Relaxed structures from a DFT study of the reaction O-H* + AlEt3 → O-AlEt2* + C2H6 (first ligand exchange) on hydroxylated α-Al2O3(0001), with 15.3 bridging OH per nm²

They can include metastable forms and reference structures, such as a clean host or a free molecule. Learned potentials proposed many of the starting structures, and made any amorphous part.

A slab (Al50C4H30O84), relaxed in r2SCAN+rVV10 with the first 35 atoms held:
168
Lattice="12.5758 0 0 -6.2879 10.891 0 0 0 25" pbc="T T F"
Al 0.001 0 6
Al 8.085 1.556 6
Al 3.594 3.112 6
Al -0.897 4.668 6
Al 7.187 6.224 6
Al 2.696 7.78 6
Al -1.796 9.335 6
O 11.002 0.59 6.137
O 1.299 1.069 6.137
O 3.871 1.453 6.137
O 6.511 2.146 6.137
O 9.383 2.625 6.137
O -0.621 3.009 6.137
O 2.019 3.702 6.137
O 4.892 4.181 6.137
O 7.464 4.565 6.137
O -2.472 5.258 6.137
O 0.401 5.737 6.137
O 2.972 6.121 6.137
O 5.612 6.814 6.137
O -4.091 7.293 6.137
O -1.519 7.677 6.137
O 1.121 8.369 6.137
O 3.994 8.848 6.137
O 6.565 9.233 6.137
O -3.37 9.925 6.137
O -0.498 10.404 6.137
O 2.074 10.789 6.137
Al 5.391 1.038 7.002
Al 0.899 2.594 7.002
Al 8.984 4.149 7.002
Al 4.492 5.705 7.002
Al 0.001 7.261 7.002
Al -4.491 8.817 7.002
Al 3.594 10.373 7.002
Al 2.695 0.519 7.283
Al 10.78 2.073 7.28
Al 6.29 3.63 7.28
Al 1.798 5.189 7.281
Al -2.695 6.743 7.278
Al 5.39 8.299 7.282
Al 0.9 9.854 7.28
O 4.275 0.067 8.283
O 6.788 0.558 8.277
O 9.598 0.932 8.277
O -0.213 1.622 8.278
O 2.298 2.122 8.289
O 5.108 2.491 8.285
O 7.868 3.175 8.281
O 10.379 3.669 8.272
O 0.62 4.046 8.284
O 3.379 4.728 8.284
O 5.889 5.221 8.281
O 8.697 5.599 8.277
O -1.119 6.29 8.272
O 1.4 6.784 8.277
O 4.207 7.152 8.278
O 6.972 7.845 8.277
O -3.093 8.34 8.276
O -0.285 8.713 8.279
O 2.476 9.399 8.278
O 4.994 9.894 8.275
O -4.773 10.271 8.278
Al -0.906 4.666 9.138
Al 7.188 6.223 9.149
Al 0.002 0 9.151
Al 8.088 1.55 9.152
Al 3.601 3.111 9.155
Al 2.698 7.781 9.162
Al -1.799 9.334 9.153
Al 5.391 1.031 9.613
Al 0.899 2.597 9.617
Al 8.976 4.145 9.611
Al 4.495 5.707 9.61
Al -0.009 7.274 9.6
Al -4.492 8.816 9.611
Al 3.592 10.367 9.613
O -0.631 3.23 10.446
O 0.191 5.641 10.439
O 8.361 0.115 10.462
O 11.19 0.477 10.462
O 1.119 0.97 10.471
O 3.866 1.677 10.465
O 6.697 2.028 10.465
O 9.195 2.515 10.465
O 2.217 3.613 10.504
O 4.697 4.082 10.5
O 7.459 4.784 10.466
O -2.294 5.141 10.461
O 2.97 6.32 10.458
O 5.807 6.701 10.453
O 8.303 7.185 10.462
O -1.525 7.898 10.459
O 1.305 8.237 10.474
O 3.801 8.736 10.454
O 6.568 9.461 10.458
O -3.184 9.81 10.467
O -0.68 10.293 10.468
Al 1.738 5.231 11.327
Al 2.699 0.505 11.393
Al 10.78 2.067 11.385
Al 6.303 3.618 11.385
Al -2.691 6.735 11.388
Al 5.391 8.307 11.374
Al 0.911 9.838 11.388
Al 12.558 0.022 11.727
Al 8.065 1.565 11.726
Al 3.578 3.104 11.733
Al -0.928 4.673 11.706
Al 7.165 6.25 11.717
Al -1.808 9.344 11.725
Al 2.663 7.755 11.761
O 0.64 4.195 12.508
O 4.259 7.338 12.507
O 6.942 0.43 12.611
H 4.834 0.583 12.648
O 9.608 1.096 12.563
O -0.421 1.547 12.622
O 2.457 1.993 12.62
H 0.324 2.172 12.639
O 5.132 2.631 12.555
O 7.662 3.094 12.625
O -2.044 3.551 12.604
O 6.025 5.113 12.609
O 8.701 5.762 12.565
O -1.312 6.192 12.616
O 6.769 7.769 12.617
O -2.938 8.215 12.606
O -0.264 8.853 12.561
O 2.273 9.304 12.623
O 5.135 9.79 12.595
H 3.043 9.897 12.644
O -4.764 10.434 12.568
O -2.212 10.866 12.626
H 8.42 3.704 12.651
H 4.203 5.088 12.703
O 1.691 6.555 12.686
H -0.561 6.809 12.658
H 7.524 8.381 12.65
O 3.34 4.616 12.827
H 7.331 0.142 13.44
H -1.669 3.275 13.444
H 0.68 4.448 13.444
H 6.401 4.839 13.45
H 4.457 7.432 13.439
H -2.568 7.946 13.449
H 5.469 9.492 13.445
H 9.789 1.318 13.476
H 2.83 1.709 13.458
H 5.321 2.814 13.475
H 8.875 6.008 13.473
H -0.078 9.071 13.474
H -4.604 10.67 13.481
Al 2.447 5.722 14.063
H 1.392 2.655 14.906
H 4.808 6.568 14.984
H 3.33 8.679 14.985
H 0.099 4.786 15.099
C 1.178 4.785 15.312
C 3.76 6.551 15.316
C 1.613 3.364 15.708
C 3.351 7.953 15.804
H 2.692 3.311 15.896
H 1.256 5.434 16.195
H 3.777 5.878 16.186
H 2.34 7.943 16.224
H 1.117 2.998 16.612
H 4.013 8.346 16.582

A slab (Al50C4H30O84), relaxed in r2SCAN+rVV10 with the first 35 atoms held:
168
Lattice="12.5758 0 0 -6.2879 10.891 0 0 0 25" pbc="T T F"
Al 0.001 0 6
Al 8.085 1.556 6
Al 3.594 3.112 6
Al -0.897 4.668 6
Al 7.187 6.224 6
Al 2.696 7.78 6
Al -1.796 9.335 6
O 11.002 0.59 6.137
O 1.299 1.069 6.137
O 3.871 1.453 6.137
O 6.511 2.146 6.137
O 9.383 2.625 6.137
O -0.621 3.009 6.137
O 2.019 3.702 6.137
O 4.892 4.181 6.137
O 7.464 4.565 6.137
O -2.472 5.258 6.137
O 0.401 5.737 6.137
O 2.972 6.121 6.137
O 5.612 6.814 6.137
O -4.091 7.293 6.137
O -1.519 7.677 6.137
O 1.121 8.369 6.137
O 3.994 8.848 6.137
O 6.565 9.233 6.137
O -3.37 9.925 6.137
O -0.498 10.404 6.137
O 2.074 10.789 6.137
Al 5.391 1.038 7.002
Al 0.899 2.594 7.002
Al 8.984 4.149 7.002
Al 4.492 5.705 7.002
Al 0.001 7.261 7.002
Al -4.491 8.817 7.002
Al 3.594 10.373 7.002
Al 2.695 0.519 7.283
Al 10.78 2.073 7.28
Al 6.29 3.63 7.281
Al 1.798 5.188 7.28
Al -2.696 6.743 7.277
Al 5.39 8.299 7.282
Al 0.9 9.854 7.28
O 4.275 0.068 8.284
O 6.788 0.557 8.277
O 9.599 0.931 8.278
O -0.213 1.621 8.278
O 2.298 2.122 8.29
O 5.108 2.491 8.286
O 7.868 3.174 8.281
O 10.378 3.669 8.271
O 0.62 4.046 8.284
O 3.381 4.728 8.284
O 5.89 5.221 8.281
O 8.697 5.599 8.276
O -1.12 6.29 8.27
O 1.4 6.784 8.277
O 4.208 7.152 8.279
O 6.971 7.845 8.278
O -3.093 8.34 8.276
O -0.286 8.713 8.279
O 2.476 9.399 8.279
O 4.994 9.893 8.276
O -4.773 10.271 8.279
Al -0.908 4.666 9.137
Al 7.19 6.223 9.148
Al 0.001 0 9.152
Al 8.089 1.548 9.152
Al 3.602 3.111 9.159
Al 2.698 7.781 9.161
Al -1.8 9.336 9.154
Al 5.39 1.032 9.615
Al 0.899 2.598 9.617
Al 8.976 4.143 9.61
Al 4.496 5.705 9.609
Al -0.012 7.276 9.598
Al -4.492 8.818 9.612
Al 3.593 10.364 9.614
O -0.635 3.228 10.441
O 0.184 5.64 10.431
O 8.362 0.112 10.463
O 11.19 0.474 10.463
O 1.119 0.972 10.472
O 3.867 1.68 10.469
O 6.7 2.026 10.464
O 9.197 2.513 10.464
O 2.224 3.616 10.502
O 4.701 4.083 10.501
O 7.462 4.784 10.463
O -2.297 5.14 10.461
O 2.972 6.319 10.458
O 5.805 6.7 10.456
O 8.303 7.185 10.461
O -1.527 7.9 10.457
O 1.304 8.235 10.473
O 3.801 8.734 10.457
O 6.567 9.46 10.46
O -3.185 9.813 10.469
O -0.68 10.294 10.47
Al 1.729 5.231 11.311
Al 2.7 0.513 11.396
Al 10.781 2.066 11.385
Al 6.308 3.616 11.382
Al -2.691 6.737 11.386
Al 5.389 8.302 11.377
Al 0.912 9.835 11.39
Al 12.557 0.019 11.726
Al 8.068 1.561 11.726
Al 3.585 3.117 11.744
Al -0.931 4.672 11.707
Al 7.168 6.248 11.716
Al -1.81 9.347 11.727
Al 2.658 7.747 11.761
O 0.641 4.186 12.478
O 4.255 7.328 12.523
O 6.947 0.426 12.612
H 4.831 0.59 12.648
O 9.611 1.093 12.563
O -0.421 1.544 12.62
O 2.457 2.008 12.63
H 0.328 2.164 12.63
O 5.14 2.627 12.553
O 7.667 3.091 12.624
O -2.044 3.55 12.606
O 6.035 5.106 12.602
O 8.704 5.763 12.566
O -1.312 6.196 12.608
H -0.555 6.806 12.65
O 6.772 7.768 12.616
O -2.937 8.216 12.609
H 7.529 8.377 12.647
O -0.266 8.853 12.562
O 2.271 9.292 12.63
O 5.139 9.783 12.603
O -4.763 10.44 12.569
O -2.214 10.871 12.627
H 8.424 3.7 12.653
H 4.233 5.107 12.707
O 1.671 6.539 12.668
H 3.041 9.886 12.654
O 3.375 4.632 12.852
H 7.337 0.138 13.441
H -1.671 3.28 13.449
H 0.765 4.315 13.431
H 6.402 4.835 13.448
H 4.392 7.539 13.447
H -2.558 7.938 13.446
H 5.5 9.487 13.442
H 9.792 1.317 13.475
H 2.827 1.719 13.468
H 5.342 2.809 13.47
H 8.869 6.012 13.475
H -0.078 9.066 13.475
H -4.601 10.669 13.483
Al 2.432 5.73 14.057
H 5.609 6.47 14.821
H 0.977 3.586 15.004
H -0.673 5.533 15.029
H 3.537 7.886 15.101
C 1.292 4.604 15.278
C 3.506 6.814 15.345
C 4.927 6.314 15.662
C 0.077 5.385 15.811
H 4.933 5.241 15.885
H 1.991 4.432 16.109
H 0.368 6.384 16.154
H 2.92 6.78 16.273
H 5.371 6.816 16.528
H -0.414 4.892 16.656

A slab (Al50C4H30O84), relaxed in r2SCAN+rVV10 with the first 35 atoms held:
168
Lattice="12.5758 0 0 -6.2879 10.891 0 0 0 25" pbc="T T F"
Al 0.001 0 6
Al 8.085 1.556 6
Al 3.594 3.112 6
Al -0.897 4.668 6
Al 7.187 6.224 6
Al 2.696 7.78 6
Al -1.796 9.335 6
O 11.002 0.59 6.137
O 1.299 1.069 6.137
O 3.871 1.453 6.137
O 6.511 2.146 6.137
O 9.383 2.625 6.137
O -0.621 3.009 6.137
O 2.019 3.702 6.137
O 4.892 4.181 6.137
O 7.464 4.565 6.137
O -2.472 5.258 6.137
O 0.401 5.737 6.137
O 2.972 6.121 6.137
O 5.612 6.814 6.137
O -4.091 7.293 6.137
O -1.519 7.677 6.137
O 1.121 8.369 6.137
O 3.994 8.848 6.137
O 6.565 9.233 6.137
O -3.37 9.925 6.137
O -0.498 10.404 6.137
O 2.074 10.789 6.137
Al 5.391 1.038 7.002
Al 0.899 2.594 7.002
Al 8.984 4.149 7.002
Al 4.492 5.705 7.002
Al 0.001 7.261 7.002
Al -4.491 8.817 7.002
Al 3.594 10.373 7.002
Al 2.695 0.519 7.283
Al 10.78 2.073 7.28
Al 6.29 3.63 7.281
Al 1.798 5.189 7.281
Al -2.696 6.743 7.277
Al 5.39 8.299 7.282
Al 0.9 9.854 7.28
O 4.275 0.068 8.283
O 6.788 0.558 8.277
O 9.598 0.931 8.277
O -0.212 1.622 8.278
O 2.298 2.122 8.289
O 5.108 2.491 8.286
O 7.868 3.174 8.281
O 10.378 3.669 8.271
O 0.62 4.046 8.284
O 3.38 4.728 8.284
O 5.89 5.221 8.281
O 8.697 5.599 8.276
O -1.12 6.29 8.271
O 1.4 6.784 8.277
O 4.207 7.152 8.279
O 6.971 7.845 8.277
O -3.093 8.34 8.276
O -0.285 8.713 8.279
O 2.476 9.399 8.279
O 4.993 9.894 8.275
O -4.773 10.271 8.279
Al -0.908 4.666 9.138
Al 7.189 6.223 9.148
Al 0.001 0 9.151
Al 8.089 1.549 9.152
Al 3.601 3.112 9.157
Al 2.698 7.781 9.163
Al -1.8 9.335 9.153
Al 5.391 1.032 9.614
Al 0.899 2.598 9.617
Al 8.976 4.144 9.611
Al 4.495 5.706 9.61
Al -0.011 7.274 9.599
Al -4.492 8.817 9.611
Al 3.593 10.365 9.613
O -0.634 3.229 10.442
O 0.188 5.642 10.436
O 8.361 0.114 10.461
O 11.19 0.476 10.462
O 1.119 0.971 10.472
O 3.866 1.678 10.468
O 6.699 2.027 10.465
O 9.196 2.514 10.465
O 2.222 3.614 10.501
O 4.7 4.083 10.501
O 7.461 4.784 10.466
O -2.296 5.141 10.461
O 2.97 6.319 10.46
O 5.807 6.7 10.453
O 8.303 7.185 10.462
O -1.526 7.899 10.458
O 1.305 8.234 10.475
O 3.801 8.734 10.455
O 6.567 9.461 10.458
O -3.184 9.811 10.468
O -0.68 10.293 10.469
Al 1.735 5.231 11.32
Al 2.699 0.508 11.395
Al 10.78 2.067 11.385
Al 6.306 3.617 11.383
Al -2.692 6.737 11.387
Al 5.39 8.306 11.374
Al 0.912 9.836 11.387
Al 12.557 0.021 11.727
Al 8.066 1.563 11.726
Al 3.581 3.107 11.738
Al -0.928 4.674 11.707
Al 7.166 6.25 11.716
Al -1.808 9.346 11.726
Al 2.662 7.749 11.765
O 0.643 4.191 12.484
O 4.262 7.333 12.509
O 6.945 0.428 12.612
H 4.832 0.587 12.648
O 9.61 1.095 12.562
O -0.421 1.546 12.621
O 2.454 2.001 12.627
H 0.328 2.166 12.634
O 5.138 2.627 12.553
O 7.665 3.093 12.625
O -2.043 3.552 12.604
O 6.031 5.111 12.611
O 8.702 5.764 12.567
O -1.311 6.196 12.611
H -0.558 6.81 12.65
O 6.77 7.769 12.617
O -2.936 8.215 12.61
H 7.524 8.38 12.648
O -0.264 8.852 12.562
O 2.272 9.301 12.62
O 5.135 9.788 12.596
H 3.042 9.895 12.639
O -4.764 10.435 12.566
O -2.213 10.869 12.627
H 8.423 3.702 12.651
H 4.221 5.09 12.707
O 1.691 6.543 12.689
O 3.361 4.616 12.84
H 7.335 0.138 13.44
H -1.675 3.281 13.449
H 0.741 4.346 13.437
H 6.416 4.833 13.447
H 4.459 7.448 13.438
H -2.556 7.938 13.447
H 5.471 9.492 13.445
H 9.793 1.311 13.475
H 2.823 1.712 13.465
H 5.33 2.814 13.471
H 8.867 6.018 13.475
H -0.076 9.066 13.475
H -4.598 10.655 13.482
Al 2.447 5.707 14.069
H 3.477 8.752 14.8
H 0.701 3.767 15.035
H 4.756 6.503 15.019
H -0.568 5.967 15.112
C 1.206 4.707 15.303
C 3.706 6.624 15.327
C 3.451 8.102 15.679
C 0.162 5.683 15.876
H 1.883 4.398 16.111
H 2.456 8.236 16.113
H 0.632 6.607 16.229
H 3.647 6.044 16.258
H 4.17 8.493 16.405
H -0.391 5.269 16.726

A slab (Al50C4H30O84), relaxed in r2SCAN+rVV10 with the first 35 atoms held:
168
Lattice="12.5758 0 0 -6.2879 10.891 0 0 0 25" pbc="T T F"
Al 0.001 0 6
Al 8.085 1.556 6
Al 3.594 3.112 6
Al -0.897 4.668 6
Al 7.187 6.224 6
Al 2.696 7.78 6
Al -1.796 9.335 6
O 11.002 0.59 6.137
O 1.299 1.069 6.137
O 3.871 1.453 6.137
O 6.511 2.146 6.137
O 9.383 2.625 6.137
O -0.621 3.009 6.137
O 2.019 3.702 6.137
O 4.892 4.181 6.137
O 7.464 4.565 6.137
O -2.472 5.258 6.137
O 0.401 5.737 6.137
O 2.972 6.121 6.137
O 5.612 6.814 6.137
O -4.091 7.293 6.137
O -1.519 7.677 6.137
O 1.121 8.369 6.137
O 3.994 8.848 6.137
O 6.565 9.233 6.137
O -3.37 9.925 6.137
O -0.498 10.404 6.137
O 2.074 10.788 6.137
Al 5.39 1.038 7.002
Al 0.899 2.594 7.002
Al 8.984 4.149 7.002
Al 4.492 5.705 7.002
Al 0.001 7.261 7.002
Al -4.49 8.817 7.002
Al 3.594 10.373 7.002
Al 2.695 0.519 7.283
Al 10.78 2.073 7.281
Al 6.29 3.63 7.28
Al 1.798 5.189 7.281
Al -2.695 6.743 7.279
Al 5.39 8.299 7.282
Al 0.9 9.854 7.28
O 4.275 0.068 8.283
O 6.788 0.558 8.277
O 9.599 0.932 8.277
O -0.212 1.622 8.279
O 2.298 2.122 8.289
O 5.108 2.491 8.285
O 7.868 3.175 8.281
O 10.379 3.669 8.273
O 0.62 4.046 8.284
O 3.379 4.728 8.284
O 5.889 5.221 8.281
O 8.697 5.598 8.278
O -1.119 6.29 8.272
O 1.4 6.784 8.277
O 4.208 7.152 8.278
O 6.972 7.845 8.278
O -3.092 8.34 8.277
O -0.285 8.713 8.279
O 2.476 9.4 8.278
O 4.994 9.894 8.276
O -4.773 10.271 8.279
Al -0.906 4.666 9.138
Al 7.188 6.223 9.149
Al 0.002 0 9.152
Al 8.088 1.55 9.151
Al 3.601 3.112 9.155
Al 2.698 7.781 9.162
Al -1.798 9.335 9.154
Al 5.391 1.032 9.614
Al 0.899 2.597 9.617
Al 8.976 4.145 9.611
Al 4.495 5.707 9.61
Al -0.009 7.274 9.601
Al -4.491 8.816 9.612
Al 3.592 10.367 9.613
O -0.631 3.23 10.446
O 0.191 5.641 10.439
O 8.361 0.116 10.462
O 11.19 0.477 10.463
O 1.119 0.97 10.471
O 3.866 1.677 10.465
O 6.698 2.028 10.465
O 9.196 2.515 10.465
O 2.217 3.612 10.504
O 4.697 4.083 10.5
O 7.46 4.784 10.466
O -2.294 5.141 10.463
O 2.97 6.321 10.457
O 5.808 6.701 10.453
O 8.304 7.185 10.463
O -1.524 7.898 10.459
O 1.306 8.238 10.473
O 3.801 8.736 10.454
O 6.568 9.461 10.459
O -3.184 9.81 10.469
O -0.68 10.293 10.468
Al 1.74 5.231 11.328
Al 2.699 0.506 11.393
Al 10.78 2.066 11.386
Al 6.303 3.619 11.384
Al -2.691 6.735 11.389
Al 5.391 8.307 11.375
Al 0.911 9.838 11.389
Al 12.558 0.022 11.728
Al 8.066 1.566 11.726
Al 3.577 3.104 11.735
Al -0.927 4.672 11.705
Al 7.165 6.25 11.717
Al -1.808 9.344 11.727
Al 2.664 7.758 11.76
O 0.64 4.195 12.507
O 4.259 7.338 12.507
O 6.943 0.431 12.611
H 4.835 0.583 12.647
O 9.607 1.097 12.564
O -0.42 1.546 12.622
O 2.457 1.993 12.622
H 0.325 2.17 12.641
O 5.133 2.631 12.553
O 7.662 3.094 12.625
O -2.042 3.55 12.605
O 6.024 5.113 12.608
O 8.7 5.762 12.567
O -1.31 6.192 12.616
O 6.77 7.769 12.618
O -2.934 8.213 12.61
O -0.263 8.854 12.562
O 2.273 9.305 12.623
O 5.136 9.789 12.595
H 3.042 9.9 12.644
O -4.764 10.434 12.568
O -2.211 10.866 12.627
H 8.418 3.705 12.653
H 4.196 5.089 12.704
O 1.69 6.558 12.682
H -0.557 6.807 12.656
H 7.523 8.381 12.652
O 3.333 4.617 12.827
H 7.332 0.142 13.44
H -1.663 3.273 13.443
H 0.676 4.453 13.442
H 6.401 4.839 13.449
H 4.458 7.43 13.439
H -2.551 7.933 13.445
H 5.468 9.493 13.446
H 9.786 1.325 13.476
H 2.833 1.706 13.458
H 5.33 2.805 13.473
H 8.864 6.017 13.475
H -0.077 9.071 13.475
H -4.603 10.669 13.482
Al 2.439 5.728 14.064
H 1.348 2.683 14.928
H 4.811 6.539 14.98
H 3.368 8.676 14.986
H 0.068 4.839 15.072
C 1.143 4.82 15.306
C 3.764 6.54 15.315
C 1.548 3.399 15.73
C 3.378 7.948 15.804
H 2.619 3.338 15.955
H 1.216 5.481 16.182
H 3.771 5.867 16.185
H 2.367 7.955 16.225
H 1.017 3.047 16.619
H 4.047 8.33 16.581

A slab (Al50C4H30O84), relaxed in r2SCAN+rVV10 with the first 35 atoms held:
168
Lattice="12.5758 0 0 -6.2879 10.891 0 0 0 25" pbc="T T F"
Al 0.001 0 6
Al 8.085 1.556 6
Al 3.594 3.112 6
Al -0.897 4.668 6
Al 7.187 6.224 6
Al 2.696 7.78 6
Al -1.796 9.335 6
O 11.002 0.59 6.137
O 1.299 1.069 6.137
O 3.871 1.453 6.137
O 6.511 2.146 6.137
O 9.383 2.625 6.137
O -0.621 3.009 6.137
O 2.019 3.702 6.137
O 4.892 4.181 6.137
O 7.464 4.565 6.137
O -2.472 5.258 6.137
O 0.401 5.737 6.137
O 2.972 6.121 6.137
O 5.612 6.814 6.137
O -4.091 7.293 6.137
O -1.519 7.677 6.137
O 1.121 8.369 6.137
O 3.994 8.848 6.137
O 6.565 9.233 6.137
O -3.37 9.925 6.137
O -0.498 10.404 6.137
O 2.074 10.789 6.137
Al 5.391 1.038 7.002
Al 0.899 2.594 7.002
Al 8.984 4.149 7.002
Al 4.492 5.705 7.002
Al 0.001 7.261 7.002
Al -4.491 8.817 7.002
Al 3.594 10.373 7.002
Al 2.695 0.52 7.279
Al 10.779 2.075 7.281
Al 6.29 3.632 7.282
Al 1.798 5.19 7.282
Al -2.694 6.741 7.277
Al 5.387 8.298 7.282
Al 0.902 9.853 7.282
O 4.272 0.068 8.292
O 6.787 0.56 8.276
O 9.6 0.933 8.277
O -0.212 1.621 8.281
O 2.3 2.118 8.284
O 5.098 2.484 8.289
O 7.868 3.177 8.275
O 10.383 3.673 8.272
O 0.62 4.044 8.283
O 3.371 4.734 8.281
O 5.888 5.225 8.275
O 8.697 5.601 8.272
O -1.111 6.291 8.278
O 1.401 6.783 8.279
O 4.206 7.155 8.281
O 6.971 7.846 8.279
O -3.09 8.336 8.269
O -0.279 8.713 8.276
O 2.48 9.4 8.28
O 4.994 9.893 8.277
O -4.774 10.271 8.283
Al 3.588 3.125 9.148
Al -0.896 4.671 9.147
Al 7.184 6.217 9.148
Al -1.785 9.32 9.141
Al 8.089 1.555 9.15
Al 2.697 7.779 9.166
Al 6.282 10.889 9.154
Al 5.396 1.043 9.611
Al 0.89 2.61 9.611
Al 8.982 4.152 9.606
Al 4.487 5.718 9.622
Al 0.014 7.253 9.619
Al -4.509 8.799 9.597
Al 3.592 10.37 9.617
O -3.18 9.781 10.442
O 8.36 0.125 10.459
O 11.192 0.482 10.466
O 1.125 0.988 10.472
O 3.838 1.68 10.501
O 6.696 2.041 10.456
O 9.195 2.522 10.455
O -0.635 3.231 10.451
O 2.202 3.574 10.509
O 4.703 4.074 10.453
O 7.467 4.796 10.453
O -2.288 5.155 10.453
O 0.22 5.626 10.471
O 2.965 6.325 10.475
O 5.807 6.714 10.457
O 8.312 7.187 10.453
O -1.509 7.904 10.464
O 1.311 8.254 10.471
O 3.81 8.744 10.464
O 6.577 9.473 10.472
O -0.686 10.305 10.471
Al 2.698 0.445 11.257
Al 10.767 2.078 11.384
Al 6.308 3.653 11.389
Al 1.808 5.176 11.448
Al -2.685 6.75 11.384
Al 5.391 8.3 11.421
Al 0.92 9.849 11.39
Al 12.547 0.033 11.741
Al 8.057 1.584 11.721
Al 3.616 3.176 11.718
Al -0.936 4.691 11.702
Al 7.186 6.261 11.716
Al 2.701 7.783 11.747
Al -1.798 9.358 11.724
O 5.16 2.661 12.521
O -4.728 10.564 12.549
O 4.051 0.05 12.577
O 6.932 0.45 12.602
H 4.835 0.631 12.557
O 9.596 1.105 12.561
O -0.441 1.559 12.623
O 7.669 3.113 12.613
O 10.503 3.568 12.588
H 8.427 3.72 12.647
O 0.571 4.191 12.571
O 6.024 5.157 12.554
O 8.723 5.782 12.553
O -1.32 6.215 12.619
O 1.543 6.667 12.621
H -0.555 6.815 12.645
O 4.236 7.377 12.609
O 6.802 7.784 12.608
O -2.943 8.253 12.602
H 7.568 8.378 12.632
O -0.275 8.899 12.578
O 2.274 9.319 12.618
O 5.142 9.788 12.599
H 0.265 2.223 12.669
O 3.142 4.617 12.703
H 4.426 6.428 12.685
H 3.035 9.923 12.662
O 2.605 2.208 13.109
H 7.309 0.179 13.442
H 3.139 1.465 13.433
H -1.715 3.316 13.443
H -2.584 7.963 13.444
H 9.769 1.346 13.471
H 5.33 2.821 13.451
H 0.63 4.507 13.481
H 6.213 4.943 13.469
H 8.886 5.981 13.474
H 1.899 6.447 13.487
H -0.078 9.119 13.487
H 5.372 9.434 13.461
H -4.563 10.776 13.466
Al 2.83 3.731 14.209
H 6.335 3.779 14.917
H 0.033 2.562 15.093
H 0.591 5.067 15.094
H 4.578 2.146 15.358
C 1.326 4.309 15.403
C 4.288 3.201 15.485
H 5.377 5.114 15.574
C 5.569 4.04 15.658
C 0.569 3.064 15.905
H 1.259 2.322 16.32
H 1.828 4.781 16.258
H 3.76 3.205 16.449
H 6.048 3.878 16.629
H -0.157 3.292 16.691
